Relaxed point defects in DyLuS2Cs2Se2 (Pm)

Each is one defect in a periodic cell, named by the atoms that it adds and removes. Nearby atoms may have rearranged, and its site needn't be the most stable one. Unless it was free, the lattice is the bulk crystal's, which may come from another functional.

Dy in place of one S atom (Cs12Dy7Lu6S11Se12, charge +1, atomic moments summing to 1.5 μB), relaxed in r2SCAN+rVV10:
48
Lattice="7.0752 -8.1713 0.0001 2.3577 8.1713 -8.1622 4.7174 8.1713 8.1623" pbc="T T T"
S 7.042 4.111 -6.792
S 3.522 6.263 -6.798
Cs 8.255 2.065 -4.273
Cs 8.217 -1.937 -4.239
Cs 4.752 4.14 -4.249
Cs 8.265 6.136 -4.198
Cs 4.84 7.967 -3.715
Se 6.088 2.066 -1.713
Se 12.807 5.947 -1.728
Se 5.879 -2.024 -1.606
Se 9.463 4.085 -1.582
Se 2.382 4.219 -1.636
Se 9.408 8.194 -1.577
Se 9.445 0.032 -1.541
Se 5.929 6.091 -1.46
Se 5.877 10.23 -1.536
Se 2.304 0.184 -1.372
Lu 3.862 2.343 -0.287
Dy 13.749 8.052 -0.328
Dy 7.07 -4.08 -0.043
Lu 3.575 -2.082 -0.042
Dy 7.078 0.004 0.019
Lu 10.61 2.066 0.034
Lu 10.531 6.121 -0.001
Lu 3.53 6.192 0.047
Lu 10.533 10.252 -0.025
Dy 7.05 12.287 0.016
Dy 7.175 4.099 0.059
Dy 7.076 8.213 0.062
S 4.63 0.098 1.341
S 8.255 -2.072 1.413
S 11.746 4.13 1.41
S 4.736 4.155 1.4
S 4.678 8.208 1.448
S 11.678 8.201 1.362
Dy 1.952 0.725 1.503
S 8.285 2.031 1.451
S 8.282 6.153 1.462
S 8.265 10.271 1.452
Cs 9.36 -0.011 3.931
Cs 2.341 4.002 3.887
Cs 9.411 4.125 3.944
Cs 5.862 2.091 3.956
Cs 5.901 6.212 3.995
Cs 9.359 8.199 3.992
Cs 5.872 10.292 3.972
Se 10.483 2.12 6.504
Se 7.053 4.147 6.569

Dy in place of one S atom (Cs12Dy7Lu6S11Se12, charge +3, atomic moments summing to 1.2 μB), relaxed in r2SCAN+rVV10:
48
Lattice="7.0752 -8.1713 0.0001 2.3577 8.1713 -8.1622 4.7174 8.1713 8.1623" pbc="T T T"
S 3.953 6.269 -6.903
S 7.116 3.673 -6.572
Cs 8.37 -1.93 -4.382
Cs 8.221 6.032 -4.175
Cs 8.268 1.946 -4.055
Cs 4.704 3.986 -4.113
Cs 4.712 8.151 -4.029
Se 2.325 0.422 -1.787
Se 2.13 4.525 -1.668
Se 9.43 4.052 -1.573
Se 5.861 6.089 -1.551
Se 9.422 8.036 -1.641
Se 5.873 10.178 -1.578
Se 5.967 14.302 -1.588
Se 9.481 0.059 -1.549
Se 5.764 1.89 -1.281
Se 5.612 -1.866 -1.126
Lu 3.415 2.788 -0.229
Lu 10.637 6.07 -0.054
Dy 7.036 12.17 -0.086
Lu 3.493 -3.109 -0.035
Lu 10.655 2.108 0.033
Dy 7.094 8.143 0.031
Lu 10.602 9.87 -0.034
Dy 7.128 4.132 0.095
Lu 3.607 6.341 0.092
Dy 7.073 -4.072 0.166
Dy 7.378 0.063 0.168
Dy 3.707 -0.153 0.392
S 1.462 1.966 1.383
S 11.821 4.131 1.363
S 4.687 4.288 1.441
S 8.35 6.147 1.433
S 11.842 8.067 1.362
S 4.738 8.268 1.448
S 8.332 10.228 1.397
S 8.329 -2.041 1.526
S 8.373 2.13 1.535
Cs 5.758 1.884 3.787
Cs 5.797 10.39 3.867
Cs 9.52 0.059 4.036
Cs 2.409 4.097 4.024
Cs 9.559 4.231 4.01
Cs 5.992 6.194 4.004
Cs 9.544 8.151 3.973
Se 6.975 3.67 6.35
Se 10.594 2.158 6.635
Dy 11.799 0.058 8.049

Dy in place of one S atom (Cs12Dy7Lu6S11Se12, charge +5), loosely relaxed in r2SCAN+rVV10:
48
Lattice="7.0752 -8.1713 0.0001 2.3577 8.1713 -8.1622 4.7174 8.1713 8.1623" pbc="T T T"
Dy 9.349 0.01 -7.995
S 6.887 4.753 -6.76
S 3.439 5.99 -6.72
Cs 4.999 8.064 -4.418
Cs 8.187 -2.01 -4.253
Cs 8.091 2.128 -4.177
Cs 4.636 4.018 -4.146
Cs 8.391 5.934 -3.907
Se 9.979 0.025 -1.901
Se 5.735 -2.04 -1.682
Se 5.977 10.131 -1.67
Se 6.007 6.017 -1.584
Se 9.492 8.06 -1.582
Se 9.457 3.997 -1.488
Se 2.213 4.363 -1.492
Se 13.031 6.187 -1.498
Se 2.655 0.052 -0.972
Se 5.693 1.765 -0.932
Lu 2.848 -2.569 -0.379
Dy 7.933 0.394 -0.354
Lu 3.824 6.233 -0.082
Lu 10.512 10.009 -0.056
Lu 10.883 2.122 -0.005
Dy 7.148 8.154 0.034
Dy 6.936 12.135 0.017
Dy 6.91 -4.033 0.058
Lu 3.23 2.556 0.115
Lu 10.645 6.093 0.06
Dy 7.188 4.137 0.19
Dy 5.202 -0.87 0.563
S 7.664 -1.544 1.377
S 8.574 2.104 1.444
S 4.745 8.176 1.398
S 8.311 10.202 1.424
S 11.8 4.072 1.467
S 4.647 4.243 1.498
S 8.346 6.144 1.509
S 11.703 8.195 1.487
S 8.154 -5.932 1.577
Cs 5.948 1.784 3.747
Cs 9.52 0.005 3.997
Cs 9.5 4.041 3.969
Cs 5.939 6.214 3.993
Cs 9.347 8.266 4.01
Cs 2.42 4.187 4.117
Cs 5.893 10.195 4.051
Se 6.871 3.653 6.304
Se 10.577 2.08 6.716

Dy in place of one S atom (Cs12Dy7Lu6S11Se12, charge -1, atomic moments summing to 1.3 μB), relaxed in r2SCAN+rVV10:
48
Lattice="7.0752 -8.1713 0.0001 2.3577 8.1713 -8.1622 4.7174 8.1713 8.1623" pbc="T T T"
S 7.121 3.967 -6.824
S 3.677 6.107 -6.824
Cs 8.256 -1.952 -4.304
Cs 8.326 2.027 -4.269
Cs 4.843 4.173 -4.269
Cs 8.291 6.003 -4.191
Cs 4.438 8.16 -3.665
Se 5.964 -2.066 -1.669
Se 5.994 2.117 -1.665
Se 2.393 4.319 -1.739
Se 12.994 6.1 -1.623
Se 9.47 8.114 -1.587
Se 9.523 4.061 -1.545
Se 5.899 6.152 -1.536
Se 5.864 10.217 -1.524
Se 2.596 0.004 -1.386
Se 9.326 0.05 -1.437
Lu 3.635 -2.447 -0.293
Lu 3.642 2.435 -0.276
Dy 7.153 -4.115 -0.056
Lu 10.653 10.125 -0.051
Dy 7.14 4.119 0.027
Lu 10.662 6.108 -0.013
Dy 7.12 8.18 0.037
Dy 7.118 12.251 0.006
Dy 6.959 0.005 0.078
Lu 10.611 2.06 0.079
Lu 3.533 6.222 0.055
S 1.345 2.061 1.329
S 8.253 -2.053 1.429
S 11.805 4.087 1.443
S 4.724 4.192 1.398
S 8.346 6.146 1.436
S 11.818 8.163 1.373
S 8.342 10.214 1.422
S 8.24 2.055 1.459
S 4.717 8.194 1.471
Dy 3.129 -0.031 1.616
Cs 5.8 1.968 3.885
Cs 2.407 4.051 3.935
Cs 9.482 4.058 3.93
Cs 9.43 -0.02 3.957
Cs 5.97 6.169 3.996
Cs 9.51 8.209 3.96
Cs 5.978 10.215 3.987
Se 7.038 3.873 6.434
Se 10.637 2.022 6.498
Dy 4.741 8.174 8.097

Dy in place of one S atom (Cs12Dy7Lu6S11Se12, charge -3, atomic moments summing to 1.3 μB), relaxed in r2SCAN+rVV10:
48
Lattice="7.0752 -8.1713 0.0001 2.3577 8.1713 -8.1622 4.7174 8.1713 8.1623" pbc="T T T"
S 6.976 4.08 -6.818
S 3.603 6.065 -6.771
Dy 10.537 2.071 -5.941
Cs 8.295 -1.925 -4.271
Cs 8.303 5.993 -4.3
Cs 4.723 4.054 -4.238
Cs 4.818 7.946 -4.155
Cs 8.036 2.06 -4.052
Se 5.886 -2.021 -1.67
Se 2.388 0.01 -1.604
Se 9.488 0.01 -1.602
Se 5.829 2.051 -1.592
Se 2.411 4.121 -1.637
Se 9.483 4.088 -1.592
Se 5.917 6.095 -1.597
Se 12.952 6.153 -1.582
Se 9.443 8.146 -1.641
Se 5.886 10.199 -1.61
Dy 7.072 -4.085 -0.05
Lu 3.543 -2.04 -0.047
Dy 0.022 0.032 0.034
Dy 7.073 -0.019 -0.032
Lu 10.612 2.043 -0.036
Lu 3.542 2.053 0.036
Dy 7.076 4.065 -0.009
Lu 3.536 6.113 -0.021
Lu 10.622 6.146 -0.016
Dy 7.09 8.158 -0.025
Lu 10.626 10.209 -0.048
Dy 7.098 12.286 -0.025
S 8.314 -2.007 1.38
S 4.727 -0.071 1.399
S 8.296 2.036 1.415
S 11.767 4.085 1.393
S 4.745 4.152 1.42
S 8.288 6.132 1.412
S 4.698 8.19 1.394
S 11.668 8.18 1.383
S 8.266 10.207 1.377
Cs 9.427 -0.012 3.923
Cs 5.838 2.01 3.889
Cs 9.436 4.111 3.934
Cs 5.906 6.164 3.95
Cs 9.41 8.209 3.944
Cs 2.511 4.255 4.041
Cs 5.912 10.241 3.968
Se 10.566 2.036 6.506
Se 7.085 4.07 6.506

Dy in place of one S atom (Cs12Dy7Lu6S11Se12, charge +2, atomic moments summing to 0.6 μB), loosely relaxed in r2SCAN+rVV10:
48
Lattice="7.0752 -8.1713 0.0001 2.3577 8.1713 -8.1622 4.7174 8.1713 8.1623" pbc="T T T"
S 3.83 6.221 -6.895
S 7.15 3.661 -6.564
Cs 8.314 -1.938 -4.329
Cs 8.248 6.028 -4.191
Cs 8.297 1.936 -4.071
Cs 4.714 4.009 -4.12
Cs 4.727 8.149 -4.064
Se 2.32 0.374 -1.772
Se 2.178 4.478 -1.656
Se 9.487 0.054 -1.553
Se 9.445 4.056 -1.579
Se 5.879 6.108 -1.559
Se 13.007 6.133 -1.608
Se 9.419 8.053 -1.642
Se 5.872 10.189 -1.576
Se 5.812 1.93 -1.352
Se 5.632 -1.886 -1.161
Lu 3.465 2.716 -0.182
Lu 10.632 6.085 -0.052
Dy 7.041 12.218 -0.072
Lu 3.504 -3.073 0.03
Lu 10.657 2.104 0.03
Dy 7.095 8.163 0.029
Lu 10.608 9.9 -0.038
Dy 7.095 -4.082 0.136
Dy 7.136 4.131 0.078
Lu 3.604 6.319 0.072
Dy 7.338 0.057 0.157
Dy 3.707 -0.182 0.467
S 1.403 1.959 1.381
S 11.802 4.132 1.371
S 4.718 4.299 1.44
S 8.343 6.155 1.432
S 11.824 8.07 1.367
S 4.736 8.262 1.443
S 8.332 10.239 1.398
S 8.344 -2.038 1.515
S 8.37 2.132 1.525
Cs 5.769 1.892 3.792
Cs 5.81 10.39 3.886
Cs 9.51 0.065 4.021
Cs 2.414 4.077 3.999
Cs 9.539 4.236 4.019
Cs 5.982 6.197 4.009
Cs 9.534 8.165 3.989
Se 6.966 3.718 6.37
Se 10.582 2.155 6.615
Dy 4.726 8.224 8.058

Dy in place of one S atom (Cs12Dy7Lu6S11Se12, charge +4, atomic moments summing to 0.8 μB), loosely relaxed in r2SCAN+rVV10:
48
Lattice="7.0752 -8.1713 0.0001 2.3577 8.1713 -8.1622 4.7174 8.1713 8.1623" pbc="T T T"
S 3.954 6.311 -6.907
S 7.101 3.687 -6.551
Cs 8.409 -1.939 -4.44
Cs 8.27 1.921 -4.08
Cs 4.697 3.936 -4.083
Cs 8.244 5.99 -4.124
Cs 4.764 8.118 -4.036
Se 2.235 0.4 -1.849
Se 2.079 4.573 -1.662
Se 9.42 8.04 -1.657
Se 9.582 0.052 -1.594
Se 9.405 4.032 -1.572
Se 13.029 6.125 -1.585
Se 5.889 10.169 -1.594
Se 5.867 6.062 -1.54
Se 5.701 1.821 -1.141
Se 5.596 -1.825 -1.004
Lu 3.382 2.876 -0.214
Lu 10.624 6.073 -0.065
Dy 7.037 12.163 -0.101
Lu 3.457 -3.109 -0.017
Lu 10.692 2.124 0.03
Dy 7.113 8.144 0.035
Lu 10.583 9.874 -0.034
Dy 7.522 0.048 0.057
Dy 7.139 4.132 0.123
Lu 3.652 6.34 0.116
Dy 7.059 -4.074 0.2
Dy 3.609 -0.087 0.257
S 11.821 4.139 1.344
S 1.5 1.932 1.371
S 8.348 6.138 1.438
S 11.813 8.066 1.365
S 4.755 8.278 1.441
S 8.327 10.238 1.397
S 8.323 -2 1.533
S 8.375 2.087 1.516
S 4.686 4.282 1.474
Cs 5.798 1.856 3.798
Cs 5.789 10.424 3.846
Cs 9.565 0.077 4.048
Cs 2.389 4.101 4.034
Cs 9.573 4.25 4.018
Cs 5.974 6.168 3.992
Cs 9.536 8.146 3.96
Se 6.979 3.672 6.335
Se 10.591 2.188 6.659
Dy 11.735 0.051 8.056

Dy in place of one S atom (Cs12Dy7Lu6S11Se12, charge -2, atomic moments summing to 0.7 μB), relaxed in r2SCAN+rVV10:
48
Lattice="7.0752 -8.1713 0.0001 2.3577 8.1713 -8.1622 4.7174 8.1713 8.1623" pbc="T T T"
Dy 9.464 0.066 -8.093
S 6.963 4.089 -6.826
S 3.586 6.073 -6.761
Dy 10.63 2.181 -5.982
Cs 8.287 -1.935 -4.259
Cs 8.304 5.983 -4.302
Cs 4.711 4.043 -4.23
Cs 4.826 7.963 -4.17
Cs 8.048 2.059 -4.104
Se 5.863 -2.01 -1.668
Se 2.372 0.009 -1.605
Se 9.487 0.004 -1.604
Se 5.867 2.03 -1.61
Se 2.4 4.102 -1.629
Se 9.475 4.081 -1.589
Se 5.916 6.087 -1.6
Se 9.443 8.15 -1.636
Se 5.872 10.203 -1.61
Se 12.978 6.192 -1.534
Dy 7.02 -4.054 -0.086
Lu 3.52 -2.046 -0.044
Dy 7.09 -0.023 -0.03
Lu 3.588 2.017 -0.018
Lu 10.612 2.039 -0.025
Dy 7.081 4.066 -0.005
Lu 3.533 6.1 -0.038
Lu 10.611 6.145 -0.011
Dy 7.082 8.162 -0.029
Lu 10.614 10.213 -0.043
Dy 7.097 12.276 -0.012
S 8.317 -2.073 1.391
S 4.736 -0.076 1.373
S 8.285 2.019 1.418
S 4.721 4.123 1.404
S 11.767 4.087 1.384
S 8.275 6.128 1.411
S 4.693 8.17 1.385
S 11.674 8.176 1.383
S 8.265 10.198 1.385
Cs 9.424 -0.001 3.934
Cs 5.817 1.998 3.886
Cs 9.446 4.096 3.932
Cs 5.924 6.161 3.948
Cs 9.399 8.206 3.941
Cs 5.906 10.249 3.966
Cs 2.54 4.315 4.151
Se 10.576 2.035 6.524
Se 7.073 4.068 6.501

Dy in place of one Se atom (Cs12Dy7Lu6S12Se11, charge +1, atomic moments summing to 1.4 μB), relaxed in r2SCAN+rVV10:
48
Lattice="7.0752 -8.1713 0.0001 2.3577 8.1713 -8.1622 4.7174 8.1713 8.1623" pbc="T T T"
S 6.989 4.095 -6.794
S 3.578 6.137 -6.797
Cs 4.968 8.175 -4.623
Cs 8.201 2.119 -4.262
Cs 8.289 -1.976 -4.185
Cs 4.669 4.094 -4.208
Cs 8.203 6.09 -4.164
Cs 11.696 4.013 -4.146
Se 5.93 -2.034 -1.613
Se 2.362 -0.018 -1.631
Se 5.916 2.05 -1.607
Se 12.884 6.113 -1.598
Dy 3.702 8.189 -1.635
Se 9.389 8.17 -1.577
Se 2.364 4.059 -1.55
Se 9.407 4.112 -1.502
Se 5.723 6.144 -1.528
Se 5.739 10.203 -1.521
Lu 3.547 -2.059 -0.073
Lu 3.551 1.958 -0.062
Dy 7.02 -4.117 -0.01
Dy 7.139 -0.001 -0.029
Dy 7.019 4.092 0.038
Lu 10.582 6.22 0.024
Lu 10.571 10.231 -0.011
Dy 7.055 12.288 0.005
Dy 7.088 8.177 0.053
Lu 10.532 2.414 0.332
Lu 3.45 5.754 0.318
S 4.465 8.166 1.18
S 4.79 -0.04 1.308
S 1.198 2.013 1.37
S 8.22 6.15 1.45
S 11.74 8.22 1.386
S 8.224 10.226 1.425
S 8.186 -2.095 1.481
S 8.201 2.078 1.493
S 4.709 3.869 1.539
S 11.816 4.294 1.531
Cs 9.396 -0.014 3.969
Cs 5.896 1.986 4.033
Cs 9.384 4.153 4.008
Cs 5.825 6.148 3.96
Cs 9.462 8.186 3.957
Cs 5.85 10.217 3.97
Se 10.535 2.039 6.55
Se 7.048 4.089 6.565
Dy 11.759 -0.003 8.125

Dy in place of one Se atom (Cs12Dy7Lu6S12Se11, charge +3, atomic moments summing to 1.1 μB), relaxed in r2SCAN+rVV10:
48
Lattice="7.0752 -8.1713 0.0001 2.3577 8.1713 -8.1622 4.7174 8.1713 8.1623" pbc="T T T"
S 6.994 4.096 -6.782
S 3.567 6.155 -6.783
Cs 4.887 8.202 -4.664
Cs 8.219 2.1 -4.287
Cs 8.298 -1.912 -4.175
Cs 4.671 4.039 -4.243
Cs 8.202 6.077 -4.171
Se 5.913 -2.022 -1.614
Se 2.356 -0.021 -1.625
Se 5.924 2.031 -1.607
Se 2.374 4.102 -1.559
Se 5.692 6.109 -1.56
Se 12.887 6.11 -1.588
Dy 3.932 8.16 -1.561
Se 9.38 8.165 -1.572
Se 9.431 4.082 -1.499
Se 5.691 10.221 -1.539
Lu 3.525 -2.075 -0.077
Lu 3.526 1.952 -0.087
Dy 6.995 -4.115 -0.025
Dy 7.02 -0.022 0.016
Dy 7.05 4.029 0.043
Lu 10.604 6.239 0.024
Lu 10.587 10.242 -0.008
Dy 7.087 12.343 0.03
Dy 7.155 8.17 0.082
Lu 10.564 2.483 0.377
Lu 3.446 5.678 0.365
S 4.405 8.158 1.095
S 4.731 -0.04 1.335
S 8.196 -2.065 1.445
S 1.201 2.042 1.353
S 8.21 6.125 1.411
S 11.739 8.225 1.393
S 8.205 10.222 1.398
S 8.23 2.029 1.452
S 4.733 3.847 1.54
S 11.828 4.317 1.571
Cs 9.352 -4.096 4.006
Cs 9.411 -0.009 3.982
Cs 5.903 1.984 4.041
Cs 9.362 4.154 4.029
Cs 5.831 6.155 3.973
Cs 9.434 8.177 3.951
Cs 5.853 10.218 3.994
Se 10.527 2.046 6.542
Se 7.027 4.079 6.574
Dy 11.749 0.02 8.108

Dy in place of one Se atom (Cs12Dy7Lu6S12Se11, charge +5), relaxed in r2SCAN+rVV10:
48
Lattice="7.0752 -8.1713 0.0001 2.3577 8.1713 -8.1622 4.7174 8.1713 8.1623" pbc="T T T"
S 7.061 4.065 -6.849
S 3.718 6.29 -6.65
Cs 8.195 2 -4.326
Cs 8.228 6.122 -4.314
Cs 4.798 8.202 -4.28
Cs 8.306 -1.997 -4.169
Cs 4.827 4.1 -4.162
Se 5.889 -2.045 -1.681
Se 2.407 4.103 -1.654
Se 2.377 -0.055 -1.628
Se 9.694 0.228 -1.572
Se 5.91 2.063 -1.639
Se 9.411 4.021 -1.57
Se 5.951 6.214 -1.567
Se 9.359 8.148 -1.565
Se 5.922 13.967 -1.612
Dy 4.813 11.558 -1.505
Dy 7.074 -4.082 -0.115
Lu 3.644 -2.014 -0.06
Dy 6.945 -0.023 -0.075
Lu 3.525 2.028 -0.113
Lu 3.557 6.082 -0.092
Dy 0.084 0.078 -0.023
Dy 6.918 4.033 0.02
Lu 10.559 6.268 -0.021
Lu 10.679 10.183 -0.021
Dy 7.191 7.919 0.244
Dy 7.536 12.421 0.349
Lu 10.174 1.649 0.597
S 11.9 3.678 1.022
S 8.29 -1.962 1.243
S 4.679 0.011 1.337
S 1.214 2.038 1.332
S 11.815 8.065 1.325
S 4.646 4.071 1.359
S 8.393 5.951 1.444
S 8.29 10.136 1.385
S 4.73 8.064 1.478
S 7.951 1.99 1.635
Cs 9.273 -3.93 3.423
Cs 5.703 2.03 3.988
Cs 9.506 4.029 4.013
Cs 5.976 6.061 3.974
Cs 9.475 8.196 3.962
Cs 5.956 10.203 4.007
Cs 9.401 -0.142 4.077
Se 10.594 1.964 6.533
Se 7.057 4.01 6.585

Dy in place of one Se atom (Cs12Dy7Lu6S12Se11, charge -1), loosely relaxed in r2SCAN+rVV10:
48
Lattice="7.0752 -8.1713 0.0001 2.3577 8.1713 -8.1622 4.7174 8.1713 8.1623" pbc="T T T"
S 6.994 4.09 -6.767
S 3.568 6.137 -6.791
Cs 5.06 8.185 -4.61
Cs 8.297 -1.972 -4.177
Cs 8.232 2.094 -4.221
Cs 4.656 4.149 -4.2
Cs 8.203 6.084 -4.171
Cs 11.687 3.951 -4.144
Dy 3.631 8.192 -1.789
Se 5.924 -2.055 -1.622
Se 2.368 -0.015 -1.635
Se 5.899 2.079 -1.615
Se 2.359 4.052 -1.556
Se 12.878 6.109 -1.601
Se 9.405 8.169 -1.565
Se 9.403 4.129 -1.512
Se 5.715 6.174 -1.529
Se 5.738 10.18 -1.528
Lu 3.548 -2.052 -0.062
Dy 7.028 -4.118 -0.002
Dy 7.163 -0.006 -0.024
Lu 3.551 1.955 -0.043
Dy 7.016 4.096 0.039
Lu 10.582 6.202 0.038
Lu 10.57 10.236 -0.002
Dy 7.041 12.28 0.02
Dy 7.076 8.187 0.067
Lu 10.536 2.385 0.294
Lu 3.454 5.794 0.281
S 4.458 8.169 1.139
S 4.799 -0.038 1.294
S 1.181 2.013 1.386
S 11.745 8.219 1.403
S 8.221 10.226 1.444
S 8.195 -2.103 1.499
S 8.209 2.078 1.501
S 4.697 3.899 1.536
S 11.803 4.273 1.541
S 8.207 6.158 1.468
Cs 9.412 -0.019 3.96
Cs 5.892 1.995 4.028
Cs 9.377 4.158 4.004
Cs 5.808 6.141 3.96
Cs 9.492 8.195 3.974
Cs 5.832 10.213 3.956
Se 10.533 2.03 6.554
Se 7.052 4.087 6.575
Dy 11.771 -0.011 8.142

Dy in place of one Se atom (Cs12Dy7Lu6S12Se11, charge -3), loosely relaxed in r2SCAN+rVV10:
48
Lattice="7.0752 -8.1713 0.0001 2.3577 8.1713 -8.1622 4.7174 8.1713 8.1623" pbc="T T T"
S 7.044 4.091 -6.733
S 3.547 6.067 -6.735
Cs 4.685 8.06 -4.315
Cs 8.267 -2.037 -4.191
Cs 8.322 2.063 -4.171
Cs 4.744 4.112 -4.176
Cs 8.234 6.203 -4.153
Dy 5.952 10.202 -2.137
Se 5.878 -2.055 -1.583
Se 2.38 -0.021 -1.586
Se 9.493 0.025 -1.58
Se 5.89 2.051 -1.585
Se 2.385 4.087 -1.576
Se 9.48 4.091 -1.569
Se 12.925 6.122 -1.567
Se 5.871 6.162 -1.558
Se 9.435 8.19 -1.552
Dy 7.07 -4.095 0.01
Lu 3.516 -2.077 -0.004
Dy 7.1 0.007 -0.006
Lu 3.539 2.032 -0.005
Dy 7.097 4.122 0.009
Lu 10.598 6.128 0.03
Lu 3.551 6.15 0.015
Lu 10.564 10.207 0.04
Dy 7.03 12.166 0.04
Dy 7.061 16.288 0.005
Lu 10.617 2.052 0.093
Dy 7.057 8.237 0.095
S 8.257 -2.026 1.421
S 4.676 -0.01 1.379
S 1.208 2.037 1.417
S 4.67 4.079 1.393
S 11.771 8.17 1.442
S 8.325 2.048 1.451
S 11.729 4.123 1.5
S 8.271 6.146 1.475
S 4.644 8.12 1.498
S 8.349 10.21 1.583
Cs 6.036 2.043 3.786
Cs 9.399 -3.959 3.862
Cs 9.41 0.007 3.994
Cs 9.417 4.067 3.98
Cs 5.873 6.042 3.994
Cs 9.465 8.132 3.979
Cs 5.876 10.198 3.957
Se 10.58 2.034 6.607
Se 7.09 4.045 6.592

Dy in place of one Se atom (Cs12Dy7Lu6S12Se11, charge +2, atomic moments summing to 0.8 μB), loosely relaxed in r2SCAN+rVV10:
48
Lattice="7.0752 -8.1713 0.0001 2.3577 8.1713 -8.1622 4.7174 8.1713 8.1623" pbc="T T T"
S 6.993 4.099 -6.794
S 3.576 6.144 -6.8
Cs 4.955 8.18 -4.636
Cs 8.205 2.105 -4.267
Cs 8.289 -1.954 -4.185
Cs 4.67 4.073 -4.228
Cs 8.194 6.078 -4.158
Cs 11.689 4.03 -4.146
Se 5.921 -2.024 -1.617
Se 2.366 -0.02 -1.631
Se 5.918 2.044 -1.598
Se 12.885 6.105 -1.597
Dy 3.825 8.183 -1.623
Se 9.372 8.167 -1.562
Se 2.38 4.083 -1.548
Se 9.417 4.106 -1.492
Se 5.693 6.128 -1.548
Se 5.705 10.213 -1.543
Lu 3.546 -2.068 -0.085
Lu 3.539 1.957 -0.079
Dy 7.012 -4.114 -0.02
Dy 7.134 -0.015 -0.045
Dy 7.036 4.063 0.043
Lu 10.593 6.227 0.025
Lu 10.576 10.235 -0.007
Dy 7.069 12.312 0.016
Dy 7.091 8.18 0.082
Lu 10.52 2.419 0.359
Lu 3.424 5.749 0.355
S 4.468 8.167 1.175
S 4.802 -0.042 1.291
S 1.2 2.021 1.358
S 8.215 6.143 1.427
S 11.743 8.223 1.386
S 8.216 10.227 1.412
S 8.178 -2.081 1.482
S 8.197 2.054 1.487
S 4.711 3.877 1.533
S 11.815 4.281 1.536
Cs 9.403 -0.017 3.983
Cs 5.88 1.982 4.045
Cs 9.38 4.157 4.025
Cs 5.825 6.158 3.968
Cs 9.464 8.191 3.956
Cs 5.857 10.217 3.985
Se 10.53 2.044 6.545
Se 7.036 4.081 6.57
Dy 11.754 0.006 8.109

Dy in place of one Se atom (Cs12Dy7Lu6S12Se11, charge +4, atomic moments summing to 0.4 μB), relaxed in r2SCAN+rVV10:
48
Lattice="7.0752 -8.1713 0.0001 2.3577 8.1713 -8.1622 4.7174 8.1713 8.1623" pbc="T T T"
S 6.992 4.096 -6.787
S 3.568 6.163 -6.784
Cs 4.83 8.213 -4.673
Cs 8.22 2.082 -4.276
Cs 4.671 4.021 -4.255
Cs 8.197 6.071 -4.196
Cs 8.303 -1.875 -4.149
Se 5.908 -2.018 -1.614
Se 2.345 -0.034 -1.638
Se 5.922 2.031 -1.599
Se 2.377 4.094 -1.572
Se 5.7 6.095 -1.57
Se 12.883 6.104 -1.585
Se 9.387 8.164 -1.587
Se 9.431 4.088 -1.497
Dy 4.082 8.162 -1.465
Se 5.697 10.239 -1.545
Lu 3.523 -2.077 -0.083
Lu 3.51 1.912 -0.101
Dy 6.974 -4.121 -0.033
Dy 6.985 -0.031 0.015
Lu 10.618 6.27 0.026
Lu 10.598 10.248 -0.007
Dy 7.116 12.379 0.039
Dy 7.061 3.998 0.052
Dy 7.236 8.17 0.088
Lu 10.558 2.564 0.385
Lu 3.414 5.594 0.364
S 4.352 8.155 1.073
S 4.72 -0.044 1.343
S 1.2 2.053 1.337
S 8.208 -2.061 1.43
S 8.255 2.021 1.44
S 8.204 6.112 1.407
S 11.739 8.232 1.395
S 8.194 10.229 1.395
S 4.714 3.833 1.538
S 11.816 4.335 1.581
Cs 9.331 -4.087 4.004
Cs 9.406 -0.014 3.996
Cs 5.909 1.976 4.034
Cs 9.361 4.168 4.045
Cs 5.826 6.15 3.982
Cs 9.436 8.178 3.951
Cs 5.848 10.216 3.999
Se 10.521 2.048 6.533
Se 7.021 4.073 6.572
Dy 11.742 0.029 8.102

Dy in place of one Cs atom (Cs11Dy7Lu6S12Se12, charge +2), loosely relaxed in r2SCAN+rVV10:
48
Lattice="7.0752 -8.1713 0.0001 2.3577 8.1713 -8.1622 4.7174 8.1713 8.1623" pbc="T T T"
S 7.023 4.109 -6.733
S 3.663 6.333 -6.469
Dy 4.746 8.199 -5.066
Cs 8.149 -2.135 -4.185
Cs 8.148 2.106 -4.165
Cs 4.658 3.97 -4.164
Cs 8.362 6.115 -4.159
Se 9.547 -0.018 -1.752
Se 5.824 6.166 -1.768
Se 5.827 10.12 -1.791
Se 9.479 4.089 -1.59
Se 9.507 8.183 -1.58
Se 5.836 -1.994 -1.518
Se 2.377 0.002 -1.499
Se 5.845 1.977 -1.539
Se 2.32 4.039 -1.521
Se 12.999 6.127 -1.533
Dy 7.266 0.021 -0.097
Lu 10.618 2.02 -0.069
Dy 7.084 4.105 -0.058
Lu 3.575 6.128 -0.056
Dy 7.07 8.126 -0.083
Dy 6.971 12.076 -0.117
Dy 7.018 -3.985 0.03
Lu 3.522 -2.073 -0.001
Lu 3.555 2.101 -0.029
Lu 10.608 6.122 0.004
Dy 14.078 8.182 -0.018
Lu 10.592 10.203 0.033
S 4.695 8.159 1.334
S 8.309 -2.004 1.384
S 8.31 2.043 1.355
S 11.77 4.029 1.361
S 4.702 4.11 1.358
S 8.26 6.121 1.375
S 11.753 8.169 1.429
S 8.224 10.192 1.37
S 4.519 0.026 1.654
S 1.299 1.897 1.683
Cs 5.908 6.156 3.944
Cs 9.385 8.157 3.943
Cs 9.488 0.023 3.951
Cs 6.025 2.121 3.98
Cs 9.429 4.083 3.954
Cs 2.405 4.223 3.982
Cs 5.881 10.167 3.952
Se 10.612 2.086 6.645
Se 7.081 4.134 6.651
